Relaxed surfaces of FPbI (P4/nmm)

Miller indices refer to the conventional cell with roughly a = 4.2 Å, c = 8.8 Å. A slab's termination, or an adsorbate's site, needn't be the most stable one. Unless it was free, the lattice is the bulk crystal's, which may come from another functional.

A (001) slab (4 F, 4 I and 4 Pb atoms), relaxed in r2SCAN+rVV10:
12
Lattice="4.2151 0 0 0 4.2151 0 0 0 29.3731" pbc="T T F"
I 3.161 3.161 7.243
Pb 1.054 1.054 8.813
F 3.161 1.054 10.241
F 1.054 3.161 10.241
Pb 3.161 3.161 11.672
I 1.054 1.054 13.213
I 3.161 3.161 16.16
Pb 1.054 1.054 17.701
F 3.161 1.054 19.132
F 1.054 3.161 19.132
Pb 3.161 3.161 20.56
I 1.054 1.054 22.13

A (001) slab (6 F, 6 I and 6 Pb atoms), relaxed in r2SCAN+rVV10 with the first 6 atoms held:
18
Lattice="4.2151 0 0 0 4.2151 0 0 0 38.2874" pbc="T T F"
I 3.161 3.161 16.124
Pb 1.054 1.054 17.687
F 3.161 1.054 19.144
F 1.054 3.161 19.144
Pb 3.161 3.161 20.6
I 1.054 1.054 22.163
I 3.161 3.161 7.243
Pb 1.054 1.054 8.813
F 3.161 1.054 10.241
F 1.054 3.161 10.241
Pb 3.161 3.161 11.672
I 1.054 1.054 13.213
I 3.161 3.161 25.075
Pb 1.054 1.054 26.615
F 3.161 1.054 28.046
F 1.054 3.161 28.046
Pb 3.161 3.161 29.475
I 1.054 1.054 31.045
